Relaxed structures: Fmmm Cs2P3(001) on Pm-3m CsCl(110)

3 cells of Cs2P3(001) on 6 of CsCl(110), with [110] along [1-11]; the film is strained by +4.6% and −3.6% in the plane and +0.5% along its normal. The learned potential PET-MAD placed the film on the substrate, for up to three pairs of terminations. DFT then relaxed up to 6 Å on each side of the interface, with the rest of the substrate held and the rest of the film rigid, and the same atoms of each slab alone.

The interface (42 Cl, 78 Cs and 54 P atoms), relaxed in r2SCAN+rVV10:
174
Lattice="4.0925 5.7877 0 -16.3699 11.5753 0 0 0 56" pbc="T T F"
Cl -2.046 2.89 6.873
Cs -8.181 5.787 6.853
Cs -4.089 5.787 6.853
Cs 0.004 5.787 6.853
Cl -10.231 8.677 6.873
Cl -6.138 8.677 6.873
Cl -2.046 8.677 6.873
Cs -16.366 11.575 6.853
Cs -12.274 11.575 6.853
Cs -8.181 11.575 6.853
Cl -14.323 14.465 6.873
Cl -10.231 14.465 6.873
Cs -4.085 2.9 9.741
Cs 0.008 2.9 9.741
Cl -6.141 5.789 9.719
Cl -2.049 5.788 9.719
Cl 2.044 5.788 9.719
Cs -12.27 8.688 9.741
Cs -8.177 8.688 9.741
Cs -4.085 8.688 9.741
Cl -14.326 11.576 9.719
Cl -10.234 11.576 9.719
Cl -6.141 11.576 9.719
Cs -12.27 14.475 9.741
Cs 0 0 12.652
Cl -2.046 2.894 12.652
Cl 2.046 2.894 12.652
Cs -8.185 5.788 12.652
Cs -4.093 5.788 12.652
Cs 0 5.788 12.652
Cl -10.231 8.681 12.652
Cl -6.139 8.682 12.652
Cl -2.046 8.681 12.652
Cs -12.277 11.575 12.652
Cs -8.185 11.575 12.652
Cl -10.231 14.469 12.652
Cs -4.092 2.894 15.546
Cs 0 2.894 15.546
Cl -6.139 5.788 15.546
Cl -2.046 5.788 15.546
Cl 2.046 5.788 15.546
Cs -12.277 8.681 15.546
Cs -8.185 8.681 15.546
Cs -4.093 8.681 15.546
Cl -14.324 11.575 15.546
Cl -10.231 11.575 15.546
Cl -6.139 11.575 15.546
Cs -12.277 14.469 15.546
Cs 0 0 18.439
Cl -2.046 2.894 18.439
Cl 2.046 2.894 18.439
Cs -8.185 5.788 18.439
Cs -4.093 5.788 18.439
Cs 0 5.788 18.439
Cl -10.231 8.681 18.439
Cl -6.139 8.682 18.439
Cl -2.046 8.681 18.439
Cs -12.277 11.575 18.439
Cs -8.185 11.575 18.439
Cl -10.231 14.469 18.439
Cs -4.064 2.876 21.322
Cl -6.166 5.8 21.323
Cl -2.027 5.81 21.345
Cs -4.104 8.733 21.285
Cl -14.343 11.551 21.34
Cl -10.204 11.565 21.317
Cs -8.172 14.415 21.295
Cs -12.301 14.48 21.309
Cs 0 2.891 21.427
Cs -8.188 8.687 21.435
Cl 2.042 5.783 21.487
Cl -6.14 11.574 21.509
Cs -4.133 5.898 23.995
Cs -12.215 11.493 23.994
Cl -2.023 8.729 24.113
Cl -10.229 14.44 24.102
Cl -1.998 3.016 24.284
Cl -6.225 8.562 24.305
Cl -10.147 8.797 24.311
Cl -14.362 14.313 24.265
Cs -12.331 17.124 24.433
Cs 0.037 5.992 24.486
Cs -4.172 11.31 24.474
Cs -8.105 11.842 24.548
Cs -8.198 8.626 27.117
Cs -2.729 4.371 27.283
Cs -13.839 12.872 27.28
P -6.183 11.526 28.301
P -0.724 7.423 28.359
P -11.675 15.576 28.359
P -8.443 5.977 29.407
P -2.571 7.173 29.443
P -13.92 10.052 29.44
P -8.021 11.275 29.396
P 1.118 7.618 29.464
P -13.515 15.393 29.472
Cs -5.297 4.558 30.419
Cs -11.189 12.664 30.407
Cs -10.724 8.545 30.494
Cs -5.747 8.7 30.493
Cs 0.223 0.879 30.718
Cs -0.341 4.765 30.717
P -3.014 2.205 31.579
P -8.46 6.062 31.561
P -2.582 7.324 31.59
P -13.901 9.895 31.586
P -8.016 11.178 31.55
P -13.467 15.01 31.584
P -0.737 7.648 32.667
P -6.194 11.507 32.667
P -11.65 15.365 32.667
Cs -2.785 4.762 34.235
Cs -8.242 8.62 34.235
Cs -13.698 12.479 34.235
Cs 1.993 5.723 34.314
Cs -3.463 9.581 34.314
Cs -8.92 13.439 34.314
P -0.053 2.837 35.882
P -5.51 6.695 35.882
P -10.966 10.553 35.882
P -1.885 2.509 36.966
P 1.778 3.159 36.965
P -7.342 6.367 36.966
P -3.678 7.018 36.965
P -12.798 10.226 36.966
P -9.135 10.876 36.965
Cs -5.103 3.873 38.033
Cs -0.461 5.646 38.039
Cs -10.559 7.731 38.033
Cs -5.918 9.505 38.039
Cs -16.016 11.59 38.033
Cs -11.374 13.363 38.039
P -1.887 2.507 39.109
P 1.773 3.156 39.108
P -7.343 6.366 39.109
P -3.684 7.015 39.108
P -12.8 10.224 39.109
P -9.14 10.873 39.108
P -0.055 2.825 40.192
P -5.512 6.683 40.192
P -10.968 10.542 40.192
Cs -2.781 4.758 41.838
Cs 1.99 5.727 41.76
Cs -8.238 8.616 41.838
Cs -3.467 9.585 41.76
Cs -13.694 12.475 41.838
Cs -8.924 13.444 41.76
P -0.735 7.66 43.407
P -6.192 11.518 43.407
P -11.649 15.376 43.407
P -3.003 2.205 44.5
P -8.46 6.064 44.5
P -2.559 7.313 44.498
P -13.917 9.922 44.5
P -8.016 11.171 44.498
P -13.473 15.03 44.498
Cs -0.287 4.83 45.54
Cs -5.743 8.688 45.54
Cs -11.2 12.547 45.54
Cs 0.18 0.828 45.552
Cs -5.277 4.687 45.552
Cs -10.734 8.545 45.552
P -3.015 2.177 46.644
P -8.472 6.035 46.644
P -2.556 7.336 46.64
P -13.928 9.894 46.644
P -8.013 11.195 46.64
P -13.469 15.053 46.64
P -0.74 7.647 47.727
P -6.196 11.505 47.727
P -11.653 15.364 47.727
Cs -2.783 4.77 49.044
Cs -8.24 8.629 49.044
Cs -13.697 12.487 49.044

The strained slab of Fmmm Cs2P3(001) alone (36 Cs and 54 P atoms), relaxed in r2SCAN+rVV10:
90
Lattice="4.0925 5.7877 0 -16.3699 11.5753 0 0 0 35.84" pbc="T T F"
Cs -2.785 4.763 7.029
Cs -8.258 8.623 7.03
Cs -13.693 12.473 7.03
P -0.734 7.65 8.207
P -6.195 11.505 8.208
P -11.648 15.368 8.208
P -2.989 2.14 9.306
P -8.449 5.998 9.304
P -2.574 7.386 9.303
P -13.901 9.847 9.306
P -8.035 11.244 9.306
P -13.487 15.094 9.304
Cs 0.173 0.8 10.416
Cs -5.284 4.658 10.419
Cs -0.278 4.859 10.415
Cs -10.741 8.515 10.422
Cs -5.736 8.715 10.415
Cs -11.193 12.575 10.424
P -3.001 2.229 11.456
P -8.459 6.084 11.455
P -2.561 7.279 11.454
P -13.916 9.953 11.456
P -8.018 11.136 11.456
P -13.476 15.004 11.454
P -0.736 7.651 12.544
P -6.193 11.509 12.544
P -11.65 15.368 12.544
Cs -2.784 4.765 14.113
Cs -8.241 8.623 14.113
Cs -13.698 12.482 14.113
Cs 1.994 5.725 14.191
Cs -3.463 9.584 14.191
Cs -8.919 13.442 14.191
P -0.052 2.839 15.759
P -5.509 6.698 15.759
P -10.966 10.556 15.759
P -1.884 2.511 16.843
P 1.779 3.162 16.843
P -7.341 6.37 16.843
P -3.678 7.021 16.843
P -12.798 10.228 16.843
P -9.134 10.879 16.843
Cs -5.102 3.876 17.911
Cs -0.46 5.649 17.916
Cs -10.558 7.734 17.911
Cs -5.917 9.507 17.916
Cs -16.015 11.592 17.911
Cs -11.374 13.366 17.916
P -1.886 2.51 18.986
P 1.774 3.159 18.985
P -7.343 6.368 18.986
P -3.683 7.018 18.985
P -12.799 10.227 18.986
P -9.14 10.876 18.985
P -0.054 2.828 20.069
P -5.511 6.686 20.069
P -10.968 10.545 20.069
Cs 1.99 5.73 21.637
Cs -3.466 9.588 21.637
Cs -8.923 13.447 21.637
Cs -2.78 4.761 21.715
Cs -8.237 8.619 21.715
Cs -13.694 12.478 21.715
P -0.735 7.663 23.284
P -6.191 11.521 23.284
P -11.648 15.379 23.284
P -3.003 2.208 24.378
P -8.459 6.067 24.378
P -2.559 7.316 24.375
P -13.916 9.925 24.378
P -8.015 11.174 24.375
P -13.472 15.033 24.375
Cs 0.18 0.831 25.429
Cs -5.276 4.69 25.429
Cs -0.286 4.833 25.417
Cs -10.733 8.548 25.429
Cs -5.742 8.691 25.417
Cs -11.199 12.55 25.417
P -3.014 2.18 26.521
P -8.471 6.038 26.521
P -2.555 7.339 26.517
P -13.928 9.897 26.521
P -8.012 11.197 26.517
P -13.469 15.056 26.517
P -0.739 7.65 27.604
P -6.196 11.508 27.604
P -11.652 15.367 27.604
Cs -2.783 4.773 28.921
Cs -8.239 8.632 28.921
Cs -13.696 12.49 28.921
